Relaxed structures from a DFT study of the Al vacancy at the threading edge (a-type) dislocation in AlN (P63mc)

They can include metastable forms and reference structures, such as a clean host or a free molecule. Learned potentials proposed many of the starting structures, and made any amorphous part.

The defect in the dipole's cell (Al339N340, charge +1), relaxed in r2SCAN:
679
Lattice="26.4386 0 -0.0002 1.6211 26.9622 -0.0001 0 0 9.9566" pbc="T T T"
Al 20.755 13.597 0
Al 17.841 13.836 0.003
Al 19.461 16.507 0.024
Al 16.513 16.727 0.006
N 8.992 9.066 1.817
N 22.227 16.154 1.848
N 25.014 16.414 1.844
N 21.44 19.12 1.808
N 26.068 19.327 1.828
N 18.9 0.216 1.897
N 22.171 0.179 1.896
N 25.462 0.247 1.894
N 2.347 0.395 1.893
N 15.605 0.352 1.899
N 12.283 0.542 1.899
N 5.678 0.563 1.895
N 8.982 0.637 1.898
N 20.555 2.832 1.893
N 23.799 2.834 1.892
N 0.631 2.921 1.892
N 17.306 2.913 1.895
N 3.945 3.081 1.894
N 14.015 3.073 1.898
N 7.308 3.287 1.898
N 10.663 3.285 1.9
N 18.995 5.524 1.893
N 22.183 5.476 1.89
N 25.378 5.512 1.889
N 2.164 5.634 1.893
N 15.79 5.651 1.898
N 5.454 5.853 1.901
N 12.514 5.864 1.905
N 8.985 6.248 1.928
N 20.659 8.179 1.885
N 23.729 8.165 1.882
N 17.616 8.298 1.887
N 26.786 8.262 1.879
N 3.342 8.461 1.875
N 14.634 8.491 1.882
N 6.217 8.75 1.851
N 11.766 8.765 1.855
N 22.201 10.851 1.879
N 25.189 10.91 1.872
N 19.223 10.957 1.883
N 1.688 11.125 1.872
N 16.291 11.174 1.886
N 4.593 11.38 1.865
N 13.387 11.406 1.874
N 7.491 11.629 1.853
N 10.488 11.636 1.855
N 23.68 13.532 1.871
N 20.742 13.58 1.877
N 26.574 13.786 1.865
N 17.851 13.856 1.895
N 3.046 14.039 1.867
N 14.932 14.077 1.885
N 5.983 14.247 1.864
N 8.988 14.323 1.865
N 11.993 14.263 1.872
N 19.431 16.508 1.915
N 1.468 16.696 1.864
N 16.508 16.75 1.895
N 4.434 16.884 1.868
N 13.533 16.912 1.882
N 7.458 16.985 1.871
N 10.507 16.994 1.875
N 18.29 19.389 1.88
N 2.722 19.494 1.862
N 15.199 19.543 1.885
N 5.839 19.613 1.875
N 12.095 19.638 1.883
N 8.97 19.663 1.879
N 20.431 21.847 1.925
N 23.858 21.832 1.911
N 27.246 22.01 1.89
N 17.053 22.087 1.904
N 4.105 22.175 1.886
N 13.792 22.237 1.895
N 7.35 22.279 1.886
N 10.571 22.302 1.889
N 22.146 24.486 1.902
N 25.465 24.53 1.899
N 18.832 24.595 1.904
N 2.362 24.685 1.892
N 5.678 24.843 1.891
N 15.507 24.791 1.898
N 8.959 24.934 1.892
N 12.224 24.918 1.895
N 23.108 19.173 2.135
Al 24.8 18.174 2.413
Al 1.27 18.489 2.438
Al 25.639 21.095 2.446
Al 18.915 2.024 2.473
Al 22.175 1.985 2.472
Al 25.449 2.049 2.471
Al 2.317 2.192 2.471
Al 15.633 2.16 2.474
Al 5.655 2.371 2.471
Al 12.309 2.355 2.474
Al 8.984 2.458 2.472
Al 20.578 4.628 2.476
Al 23.787 4.63 2.474
Al 0.577 4.714 2.474
Al 17.365 4.711 2.477
Al 3.848 4.872 2.476
Al 14.113 4.87 2.478
Al 7.205 5.083 2.495
Al 10.766 5.083 2.497
Al 19.1 7.317 2.482
Al 22.19 7.266 2.48
Al 25.289 7.303 2.478
Al 1.919 7.424 2.478
Al 16.049 7.444 2.484
Al 4.913 7.621 2.478
Al 13.069 7.634 2.483
Al 7.738 7.929 2.484
Al 10.25 7.938 2.488
Al 23.712 9.946 2.48
Al 20.683 9.961 2.485
Al 17.691 10.089 2.486
Al 26.721 10.05 2.476
Al 3.229 10.26 2.471
Al 14.754 10.292 2.48
Al 6.127 10.528 2.467
Al 11.857 10.543 2.472
Al 8.991 10.767 2.467
Al 22.199 12.609 2.49
Al 19.222 12.729 2.491
Al 25.197 12.678 2.477
Al 1.674 12.92 2.467
Al 16.314 12.972 2.486
Al 4.582 13.169 2.466
Al 13.401 13.195 2.478
Al 7.504 13.382 2.47
Al 10.476 13.389 2.474
Al 20.728 15.307 2.503
Al 23.7 15.263 2.483
Al 17.869 15.643 2.503
Al 26.562 15.57 2.466
Al 3.018 15.832 2.465
Al 14.959 15.872 2.484
Al 5.975 16.023 2.469
Al 11.995 16.039 2.476
Al 8.984 16.095 2.472
Al 19.561 18.263 2.511
Al 16.654 18.546 2.476
Al 4.323 18.67 2.458
Al 13.61 18.699 2.474
Al 7.42 18.768 2.466
Al 10.523 18.777 2.47
Al 22.182 20.881 2.496
Al 18.649 21.168 2.474
Al 2.517 21.275 2.457
Al 15.369 21.329 2.474
Al 5.758 21.398 2.464
Al 12.16 21.426 2.471
Al 8.965 21.451 2.468
Al 20.471 23.683 2.461
Al 23.816 23.655 2.451
Al 27.172 23.811 2.461
Al 17.123 23.891 2.471
Al 4.056 23.969 2.465
Al 13.835 24.035 2.472
Al 7.337 24.073 2.468
Al 10.586 24.097 2.47
Al 22.15 26.307 2.47
Al 25.449 26.344 2.468
Al 18.851 26.413 2.471
Al 2.335 26.486 2.468
Al 5.663 26.643 2.468
Al 15.53 26.598 2.472
Al 8.962 26.739 2.469
Al 12.235 26.725 2.471
Al 22.199 17.697 2.721
N 7.707 7.841 4.338
N 10.282 7.844 4.341
N 6.132 10.499 4.349
N 8.993 10.737 4.326
N 7.512 13.362 4.348
N 26.575 15.546 4.345
N 24.924 18.151 4.273
N 1.331 18.473 4.337
N 18.915 2.045 4.384
N 22.176 2.006 4.383
N 25.45 2.075 4.381
N 2.319 2.223 4.382
N 15.63 2.185 4.386
N 5.66 2.4 4.387
N 12.304 2.38 4.39
N 8.985 2.482 4.389
N 20.58 4.644 4.38
N 23.786 4.647 4.378
N 0.573 4.734 4.378
N 17.37 4.726 4.382
N 3.844 4.895 4.382
N 14.118 4.888 4.387
N 7.222 5.117 4.39
N 10.749 5.115 4.393
N 19.105 7.318 4.374
N 22.19 7.274 4.372
N 25.283 7.309 4.369
N 1.904 7.42 4.365
N 16.066 7.435 4.372
N 4.881 7.596 4.358
N 13.102 7.607 4.364
N 23.711 9.949 4.367
N 20.681 9.961 4.372
N 26.724 10.044 4.362
N 17.687 10.077 4.374
N 3.234 10.24 4.359
N 14.751 10.271 4.37
N 11.854 10.514 4.355
N 22.194 12.62 4.371
N 19.21 12.722 4.377
N 25.2 12.68 4.358
N 1.688 12.899 4.356
N 16.301 12.95 4.377
N 4.596 13.147 4.355
N 13.389 13.173 4.367
N 10.469 13.37 4.352
N 20.716 15.329 4.378
N 23.679 15.295 4.353
N 17.858 15.626 4.387
N 3.033 15.81 4.355
N 14.946 15.851 4.376
N 5.985 16.009 4.357
N 11.987 16.026 4.365
N 8.985 16.085 4.359
N 19.5 18.282 4.365
N 16.616 18.53 4.376
N 4.344 18.665 4.36
N 13.597 18.692 4.375
N 7.425 18.768 4.366
N 10.521 18.777 4.37
N 18.635 21.148 4.408
N 25.633 21.063 4.393
N 2.513 21.285 4.379
N 15.371 21.335 4.391
N 5.757 21.413 4.375
N 12.162 21.437 4.381
N 8.966 21.464 4.376
N 20.466 23.709 4.385
N 23.813 23.663 4.383
N 27.171 23.835 4.379
N 17.12 23.914 4.388
N 4.057 23.996 4.379
N 7.339 24.096 4.379
N 10.587 24.117 4.381
N 13.834 24.056 4.385
N 22.15 26.326 4.388
N 18.847 26.44 4.387
N 25.45 26.369 4.384
N 2.338 26.517 4.382
N 15.526 26.625 4.387
N 5.667 26.674 4.383
N 12.233 26.749 4.385
N 8.964 26.764 4.384
N 22.156 17.844 4.494
N 22.091 20.753 4.473
Al 7.309 3.315 4.949
Al 5.443 5.86 4.935
Al 12.526 5.869 4.938
Al 8.987 6.301 4.858
Al 6.222 8.712 4.95
Al 8.992 9.005 4.937
Al 25.051 16.391 4.942
Al 1.499 16.673 4.948
Al 23.46 19.053 4.899
Al 18.897 0.245 4.962
Al 22.173 0.209 4.961
Al 25.468 0.281 4.959
Al 2.353 0.43 4.958
Al 15.598 0.385 4.961
Al 5.682 0.592 4.957
Al 12.278 0.569 4.959
Al 8.981 0.661 4.957
Al 0.633 2.948 4.958
Al 17.305 2.935 4.961
Al 20.555 2.853 4.961
Al 23.8 2.858 4.96
Al 3.946 3.109 4.955
Al 14.013 3.097 4.958
Al 10.661 3.311 4.95
Al 19 5.533 4.962
Al 22.183 5.487 4.961
Al 25.375 5.525 4.958
Al 2.155 5.646 4.952
Al 15.799 5.657 4.957
Al 20.659 8.176 4.968
Al 23.729 8.165 4.965
Al 17.617 8.286 4.969
Al 26.785 8.257 4.962
Al 3.338 8.444 4.959
Al 14.639 8.469 4.966
Al 11.761 8.725 4.954
Al 22.2 10.844 4.975
Al 19.212 10.939 4.978
Al 25.197 10.901 4.966
Al 1.704 11.101 4.959
Al 16.276 11.146 4.972
Al 4.609 11.352 4.956
Al 13.372 11.377 4.965
Al 7.504 11.598 4.955
Al 10.476 11.605 4.958
Al 23.688 13.533 4.972
Al 20.724 13.568 4.993
Al 17.822 13.822 4.982
Al 26.602 13.756 4.958
Al 3.07 14.01 4.955
Al 14.908 14.048 4.973
Al 6 14.225 4.958
Al 11.976 14.241 4.966
Al 8.988 14.306 4.959
Al 19.382 16.479 5
Al 16.472 16.726 4.983
Al 4.451 16.87 4.957
Al 13.514 16.897 4.972
Al 7.464 16.978 4.96
Al 10.5 16.986 4.964
Al 26.212 19.298 4.954
Al 18.158 19.382 5.005
Al 2.768 19.494 4.96
Al 15.16 19.542 4.978
Al 5.854 19.619 4.96
Al 12.082 19.642 4.968
Al 8.971 19.67 4.962
Al 20.349 21.934 5.002
Al 23.921 21.894 5.02
Al 17.029 22.127 4.977
Al 27.272 22.052 4.968
Al 4.115 22.205 4.96
Al 7.354 22.3 4.96
Al 10.569 22.32 4.963
Al 13.783 22.26 4.968
Al 22.145 24.517 4.967
Al 18.818 24.638 4.966
Al 25.473 24.57 4.963
Al 2.371 24.724 4.96
Al 15.498 24.823 4.964
Al 5.684 24.874 4.959
Al 12.22 24.942 4.961
Al 8.961 24.959 4.959
Al 22.209 16.127 5.066
Al 20.98 19.109 5.085
N 23.546 19.169 6.715
N 6.218 8.749 6.83
N 11.766 8.764 6.834
N 8.992 9.065 6.795
N 25.187 10.918 6.85
N 1.69 11.122 6.85
N 4.594 11.377 6.844
N 7.492 11.628 6.831
N 10.488 11.635 6.834
N 23.682 13.563 6.841
N 26.585 13.78 6.845
N 3.053 14.033 6.846
N 5.986 14.245 6.843
N 8.988 14.322 6.844
N 25.055 16.417 6.817
N 1.498 16.691 6.84
N 4.447 16.883 6.846
N 7.463 16.985 6.85
N 26.265 19.324 6.84
N 18.899 0.219 6.876
N 22.172 0.182 6.874
N 25.463 0.25 6.873
N 2.348 0.396 6.872
N 15.603 0.356 6.877
N 12.283 0.543 6.877
N 5.678 0.564 6.873
N 8.982 0.638 6.876
N 20.555 2.834 6.872
N 23.799 2.836 6.87
N 0.631 2.922 6.87
N 17.305 2.915 6.874
N 3.945 3.082 6.872
N 14.015 3.074 6.876
N 7.308 3.287 6.876
N 10.663 3.285 6.878
N 18.996 5.526 6.871
N 22.182 5.478 6.868
N 25.377 5.514 6.867
N 2.164 5.635 6.871
N 15.79 5.652 6.877
N 5.455 5.852 6.879
N 12.513 5.864 6.883
N 8.985 6.247 6.906
N 20.66 8.185 6.864
N 23.728 8.17 6.86
N 17.617 8.301 6.866
N 26.785 8.264 6.857
N 3.342 8.46 6.853
N 14.634 8.491 6.861
N 22.201 10.865 6.858
N 19.225 10.968 6.866
N 16.29 11.173 6.865
N 13.386 11.404 6.853
N 20.744 13.619 6.87
N 17.843 13.855 6.874
N 14.927 14.073 6.863
N 11.992 14.261 6.851
N 22.234 16.221 6.896
N 19.397 16.519 6.887
N 16.487 16.745 6.874
N 13.525 16.91 6.862
N 10.505 16.994 6.854
N 21.003 19.165 6.928
N 18.178 19.378 6.895
N 2.78 19.494 6.858
N 15.167 19.541 6.874
N 5.857 19.614 6.857
N 12.086 19.639 6.865
N 8.973 19.664 6.86
N 20.38 21.89 6.877
N 23.88 21.863 6.891
N 27.26 22.022 6.869
N 17.039 22.096 6.881
N 4.111 22.18 6.865
N 13.787 22.24 6.873
N 7.352 22.281 6.865
N 10.57 22.303 6.868
N 22.145 24.49 6.882
N 25.465 24.537 6.878
N 18.826 24.607 6.88
N 2.363 24.689 6.871
N 5.679 24.845 6.87
N 15.505 24.794 6.877
N 8.96 24.936 6.871
N 12.223 24.919 6.874
Al 2.317 2.193 7.45
Al 3.23 10.258 7.45
Al 6.128 10.526 7.445
Al 8.992 10.766 7.445
Al 1.679 12.915 7.446
Al 4.586 13.165 7.445
Al 7.505 13.38 7.449
Al 26.579 15.566 7.43
Al 3.034 15.826 7.442
Al 5.982 16.02 7.447
Al 22.338 17.993 7.377
Al 24.923 18.202 7.373
Al 4.352 18.666 7.447
Al 7.428 18.767 7.448
Al 22.143 20.771 7.358
Al 25.645 21.063 7.415
Al 18.637 21.154 7.448
Al 2.522 21.274 7.436
Al 5.761 21.4 7.443
Al 8.965 21.452 7.448
Al 27.171 23.812 7.447
Al 4.056 23.971 7.446
Al 7.337 24.074 7.447
Al 10.585 24.098 7.449
Al 22.149 26.31 7.45
Al 25.449 26.347 7.45
Al 2.336 26.487 7.448
Al 5.663 26.644 7.447
Al 8.962 26.74 7.448
Al 12.235 26.726 7.45
Al 18.915 2.026 7.452
Al 22.175 1.987 7.451
Al 25.449 2.05 7.45
Al 15.632 2.163 7.453
Al 5.655 2.372 7.45
Al 12.309 2.356 7.452
Al 8.984 2.458 7.451
Al 20.578 4.63 7.454
Al 23.787 4.631 7.453
Al 0.576 4.715 7.452
Al 17.366 4.713 7.456
Al 3.848 4.873 7.454
Al 14.113 4.871 7.457
Al 7.205 5.083 7.474
Al 10.765 5.084 7.475
Al 19.101 7.32 7.461
Al 22.19 7.269 7.458
Al 25.288 7.305 7.456
Al 1.919 7.425 7.456
Al 16.05 7.446 7.462
Al 4.913 7.62 7.457
Al 13.069 7.634 7.462
Al 7.739 7.928 7.463
Al 10.25 7.937 7.466
Al 20.686 9.969 7.463
Al 23.711 9.953 7.458
Al 17.694 10.094 7.465
Al 26.72 10.053 7.453
Al 14.754 10.291 7.459
Al 11.857 10.542 7.45
Al 22.204 12.633 7.463
Al 19.228 12.748 7.472
Al 25.192 12.69 7.451
Al 16.313 12.971 7.465
Al 13.399 13.193 7.456
Al 10.475 13.388 7.452
Al 23.71 15.305 7.468
Al 20.738 15.376 7.496
Al 17.867 15.648 7.477
Al 14.951 15.867 7.463
Al 11.992 16.037 7.456
Al 8.986 16.093 7.45
Al 19.544 18.296 7.533
Al 1.345 18.476 7.452
Al 16.619 18.538 7.477
Al 13.596 18.696 7.46
Al 10.521 18.776 7.452
Al 15.365 21.329 7.453
Al 12.158 21.427 7.451
Al 20.464 23.69 7.452
Al 23.812 23.659 7.462
Al 17.121 23.893 7.453
Al 13.834 24.036 7.452
Al 18.849 26.419 7.451
Al 15.53 26.6 7.451
N 25.284 7.306 9.347
N 1.905 7.418 9.343
N 4.881 7.596 9.337
N 13.103 7.608 9.343
N 7.707 7.841 9.317
N 10.282 7.845 9.319
N 23.712 9.944 9.345
N 20.68 9.961 9.349
N 26.728 10.038 9.339
N 3.235 10.24 9.338
N 14.755 10.275 9.349
N 6.132 10.501 9.328
N 11.857 10.515 9.333
N 8.993 10.739 9.304
N 22.198 12.61 9.344
N 25.207 12.661 9.334
N 1.688 12.898 9.336
N 4.593 13.151 9.335
N 13.396 13.177 9.346
N 7.512 13.364 9.327
N 10.472 13.371 9.33
N 23.713 15.224 9.331
N 26.567 15.542 9.319
N 3.015 15.82 9.336
N 5.976 16.013 9.337
N 11.998 16.028 9.346
N 8.986 16.087 9.339
N 22.888 17.941 9.256
N 24.507 18.051 9.266
N 4.287 18.663 9.349
N 7.411 18.769 9.348
N 22.047 20.94 9.342
N 25.593 21.071 9.346
N 18.914 2.044 9.363
N 22.176 2.005 9.361
N 25.449 2.072 9.36
N 2.318 2.22 9.361
N 15.63 2.185 9.365
N 5.659 2.398 9.365
N 12.304 2.38 9.368
N 8.985 2.481 9.367
N 20.579 4.643 9.358
N 23.786 4.646 9.356
N 0.573 4.732 9.356
N 17.37 4.726 9.36
N 3.844 4.894 9.36
N 14.118 4.889 9.365
N 7.222 5.116 9.369
N 10.75 5.115 9.371
N 19.105 7.319 9.352
N 22.189 7.272 9.351
N 16.067 7.438 9.351
N 17.693 10.085 9.352
N 19.232 12.746 9.355
N 16.316 12.961 9.357
N 20.793 15.389 9.366
N 17.917 15.651 9.372
N 14.974 15.857 9.358
N 19.848 18.3 9.426
N 1.141 18.462 9.353
N 16.731 18.53 9.38
N 13.633 18.692 9.36
N 10.528 18.777 9.351
N 18.658 21.161 9.376
N 2.491 21.277 9.353
N 15.384 21.332 9.368
N 5.748 21.409 9.353
N 12.166 21.434 9.36
N 8.964 21.462 9.355
N 23.803 23.648 9.382
N 20.457 23.72 9.377
N 27.163 23.823 9.363
N 17.122 23.909 9.37
N 4.052 23.989 9.359
N 7.337 24.093 9.358
N 10.587 24.114 9.36
N 13.836 24.051 9.364
N 22.15 26.327 9.367
N 18.844 26.441 9.368
N 25.448 26.361 9.365
N 2.336 26.511 9.361
N 15.526 26.623 9.366
N 5.666 26.67 9.361
N 12.234 26.747 9.364
N 8.964 26.762 9.362
Al 8.987 6.301 9.837
Al 18.897 0.243 9.94
Al 22.173 0.205 9.939
Al 25.465 0.276 9.937
Al 2.351 0.426 9.936
Al 15.598 0.384 9.94
Al 5.681 0.59 9.935
Al 12.278 0.567 9.937
Al 8.981 0.659 9.935
Al 0.632 2.946 9.936
Al 17.305 2.935 9.939
Al 20.555 2.852 9.94
Al 23.8 2.857 9.938
Al 3.946 3.107 9.933
Al 14.013 3.097 9.936
Al 7.309 3.314 9.928
Al 10.661 3.31 9.929
Al 18.999 5.533 9.94
Al 22.183 5.486 9.94
Al 25.375 5.523 9.936
Al 2.156 5.644 9.931
Al 15.8 5.659 9.935
Al 5.443 5.86 9.914
Al 12.526 5.869 9.916
Al 20.658 8.176 9.946
Al 23.729 8.162 9.943
Al 17.62 8.29 9.946
Al 26.786 8.253 9.94
Al 3.339 8.443 9.937
Al 14.64 8.472 9.945
Al 6.222 8.713 9.928
Al 11.762 8.726 9.933
Al 8.992 9.005 9.915
Al 25.2 10.89 9.943
Al 1.703 11.1 9.937
Al 4.608 11.354 9.934
Al 13.374 11.379 9.944
Al 7.504 11.599 9.934
Al 10.477 11.606 9.937
Al 26.597 13.747 9.933
Al 3.066 14.014 9.934
Al 5.998 14.226 9.937
Al 11.98 14.242 9.945
Al 8.989 14.307 9.938
Al 22.324 16.219 9.939
Al 25.032 16.33 9.929
Al 1.467 16.668 9.936
Al 4.437 16.869 9.939
Al 7.46 16.978 9.94
Al 10.505 16.986 9.944
Al 21.599 19.183 9.883
Al 25.908 19.305 9.916
Al 18.357 19.376 9.95
Al 2.672 19.486 9.931
Al 5.826 19.615 9.938
Al 12.1 19.64 9.946
Al 8.968 19.668 9.941
Al 23.81 21.797 9.924
Al 20.406 21.904 9.934
Al 27.234 22.023 9.928
Al 17.052 22.11 9.945
Al 4.1 22.193 9.935
Al 7.349 22.295 9.938
Al 10.571 22.316 9.941
Al 13.792 22.253 9.944
Al 22.143 24.512 9.94
Al 25.458 24.55 9.938
Al 18.822 24.633 9.942
Al 2.363 24.714 9.936
Al 15.502 24.818 9.941
Al 5.68 24.869 9.937
Al 12.221 24.939 9.939
Al 8.961 24.956 9.937
Al 22.199 10.839 9.951
Al 19.219 10.952 9.952
Al 16.281 11.152 9.95
Al 23.692 13.497 9.955
Al 14.918 14.052 9.952
Al 13.531 16.896 9.951
Al 15.222 19.537 9.95
